Relaxed structures: I4/m Nb5Te4(110) on Fm-3m Au(111)

4 cells of Nb5Te4(110) on 15 of Au(111), with [1-11] along [2-31]; the film is strained by +4.5% and −2.4% in the plane and −0.5% along its normal. The learned potential PET-MAD placed the film on the substrate, for up to three pairs of terminations. DFT then relaxed up to 6 Å on each side of the interface, with the rest of the substrate held and the rest of the film rigid, and the same atoms of each slab alone.

The interface (75 Au, 40 Nb and 32 Te atoms), relaxed in r2SCAN+rVV10:
147
Lattice="-1.4537 7.5535 0 -14.5368 0 0 0 0 38.4" pbc="T T F"
Au -14.535 1.676 7.12
Au -11.628 1.676 7.12
Au -8.721 1.676 7.12
Au -5.813 1.676 7.12
Au -2.906 1.676 7.12
Au -13.082 4.194 7.12
Au -10.174 4.194 7.12
Au -7.267 4.194 7.12
Au -4.36 4.194 7.12
Au -1.452 4.194 7.12
Au -14.535 6.712 7.12
Au -11.628 6.712 7.12
Au -8.721 6.712 7.12
Au -5.813 6.712 7.12
Au -2.906 6.712 7.12
Au -13.083 2.514 9.548
Au -10.176 2.514 9.548
Au -7.268 2.514 9.548
Au -4.361 2.514 9.548
Au -1.454 2.514 9.548
Au -14.537 5.032 9.548
Au -11.629 5.032 9.548
Au -8.722 5.032 9.548
Au -5.814 5.032 9.548
Au -2.907 5.032 9.548
Au -13.083 7.55 9.548
Au -10.176 7.55 9.548
Au -7.268 7.55 9.548
Au -4.361 7.55 9.548
Au -1.454 7.55 9.548
Au -13.083 0.839 11.919
Au -10.176 0.839 11.919
Au -7.268 0.839 11.919
Au -4.361 0.839 11.919
Au -1.454 0.839 11.919
Au -14.537 3.357 11.919
Au -11.629 3.357 11.919
Au -8.722 3.357 11.919
Au -5.815 3.357 11.919
Au -2.907 3.357 11.919
Au -13.083 5.875 11.919
Au -10.176 5.875 11.919
Au -7.268 5.875 11.919
Au -4.361 5.875 11.919
Au -1.454 5.875 11.919
Au -14.547 1.662 14.24
Au -10.195 4.232 14.247
Au -5.808 1.647 14.261
Au -2.91 1.645 14.251
Au -11.644 1.672 14.268
Au -8.727 1.657 14.275
Au -7.265 4.205 14.253
Au -4.331 4.204 14.267
Au -13.096 4.258 14.29
Au -1.431 4.25 14.285
Au -8.717 6.746 14.292
Au -5.818 6.731 14.298
Au -2.917 6.735 14.31
Au -14.541 6.758 14.285
Au -11.629 6.756 14.299
Au -13.116 2.538 16.54
Au -1.51 2.518 16.526
Au -7.225 2.431 16.555
Au -4.374 2.422 16.581
Au -10.149 2.537 16.559
Au -8.782 5.09 16.576
Au -5.738 5.053 16.58
Au -11.708 5.207 16.666
Au -2.787 5.175 16.68
Au -14.507 5.366 16.753
Au -8.637 0.02 16.918
Au -0.083 0.147 16.864
Au -11.552 0.175 16.886
Au -4.441 7.542 16.916
Au -7.257 7.444 16.995
Te -14.579 3.59 18.977
Te -7.306 3.669 18.99
Te -10.88 3.842 19.035
Te -3.656 3.851 19.028
Nb -12.906 5.904 19.361
Nb -5.639 5.907 19.396
Nb -8.822 5.968 19.392
Nb -1.535 5.972 19.37
Te -12.957 0.599 19.849
Te -9.364 0.424 19.867
Te -2.094 0.411 19.852
Te -5.706 0.611 19.916
Nb -1.889 3.05 21.03
Nb -12.722 3.114 21.036
Nb -9.123 3.053 21.063
Nb -5.495 3.122 21.069
Nb -14.514 5.365 21.581
Nb -10.88 5.417 21.556
Nb -7.256 5.383 21.601
Nb -3.606 5.416 21.557
Nb -11.207 0.19 22.043
Nb -7.549 0.21 22.048
Nb -0.256 0.174 22.03
Nb -3.909 0.209 22.05
Te -14.578 2.777 23.168
Te -10.945 2.774 23.2
Te -7.311 2.774 23.206
Te -3.669 2.782 23.199
Nb -12.709 4.883 23.771
Nb -9.075 4.883 23.771
Nb -5.441 4.883 23.771
Nb -1.806 4.883 23.771
Te -14.478 7.064 24.059
Te -10.844 7.064 24.059
Te -7.209 7.064 24.059
Te -3.575 7.064 24.059
Te -12.735 3.78 26.311
Te -9.101 3.78 26.311
Te -5.466 3.78 26.311
Te -1.832 3.78 26.311
Nb -14.502 5.962 26.598
Nb -10.868 5.962 26.598
Nb -7.234 5.962 26.598
Nb -3.599 5.962 26.598
Te -11.188 0.561 27.113
Te -7.553 0.561 27.113
Te -3.919 0.561 27.113
Te -0.285 0.561 27.113
Nb -14.561 3.143 28.434
Nb -10.927 3.143 28.434
Nb -7.293 3.143 28.434
Nb -3.659 3.143 28.434
Nb -12.697 5.54 28.699
Nb -9.062 5.54 28.699
Nb -5.428 5.54 28.699
Nb -1.794 5.54 28.699
Nb -13.002 0.253 29.27
Nb -9.368 0.253 29.27
Nb -5.734 0.253 29.27
Nb -2.1 0.253 29.27
Nb -14.521 4.86 30.629
Nb -10.887 4.86 30.629
Nb -7.253 4.86 30.629
Nb -3.619 4.86 30.629
Te -12.744 2.702 30.657
Te -9.11 2.702 30.657
Te -5.476 2.702 30.657
Te -1.842 2.702 30.657
Te -12.665 6.963 31.336
Te -9.031 6.963 31.336
Te -5.397 6.963 31.336
Te -1.763 6.963 31.336

The strained slab of I4/m Nb5Te4(110) alone (40 Nb and 32 Te atoms), relaxed in r2SCAN+rVV10:
72
Lattice="-1.4537 7.5535 0 -14.5368 0 0 0 0 25.6" pbc="T T F"
Te -10.86 4.297 6.553
Te -3.592 4.297 6.553
Te -14.559 3.975 6.653
Te -7.29 3.975 6.653
Te -12.942 0.944 7.278
Te -5.674 0.944 7.278
Nb -8.802 6.245 7.316
Nb -1.533 6.245 7.316
Te -9.38 0.671 7.443
Te -2.112 0.671 7.444
Nb -12.881 6.169 7.371
Nb -5.613 6.169 7.372
Nb -9.268 3.259 8.668
Nb -1.999 3.259 8.668
Nb -12.578 3.393 8.701
Nb -5.309 3.393 8.701
Nb -14.553 5.409 9.32
Nb -7.285 5.409 9.32
Nb -10.828 5.55 9.26
Nb -3.56 5.55 9.26
Nb -7.419 0.233 9.546
Nb -0.15 0.233 9.546
Nb -11.316 0.242 9.56
Nb -4.047 0.242 9.56
Te -14.562 2.853 10.765
Te -7.294 2.853 10.765
Te -10.923 2.855 10.903
Te -3.655 2.855 10.903
Nb -12.702 4.995 11.431
Nb -9.068 4.995 11.431
Nb -5.433 4.995 11.431
Nb -1.799 4.995 11.431
Te -14.471 7.177 11.719
Te -10.836 7.177 11.719
Te -7.202 7.177 11.719
Te -3.568 7.177 11.719
Te -12.728 3.893 13.971
Te -9.093 3.893 13.971
Te -5.459 3.893 13.971
Te -1.825 3.893 13.971
Nb -14.495 6.074 14.258
Nb -10.861 6.074 14.258
Nb -7.226 6.074 14.258
Nb -3.592 6.074 14.258
Te -11.18 0.673 14.773
Te -7.546 0.673 14.773
Te -3.912 0.673 14.773
Te -0.278 0.673 14.773
Nb -14.554 3.255 16.094
Nb -10.92 3.255 16.094
Nb -7.286 3.255 16.094
Nb -3.652 3.255 16.094
Nb -12.689 5.653 16.358
Nb -9.055 5.653 16.358
Nb -5.421 5.653 16.358
Nb -1.787 5.653 16.358
Nb -12.995 0.365 16.93
Nb -9.361 0.365 16.93
Nb -5.727 0.365 16.93
Nb -2.093 0.365 16.93
Te -12.737 2.815 18.317
Te -9.103 2.815 18.317
Te -5.468 2.815 18.317
Te -1.834 2.815 18.317
Nb -14.514 4.972 18.289
Nb -10.88 4.972 18.289
Nb -7.245 4.972 18.289
Nb -3.611 4.972 18.289
Te -12.658 7.075 18.996
Te -9.024 7.075 18.996
Te -5.39 7.075 18.996
Te -1.756 7.075 18.996
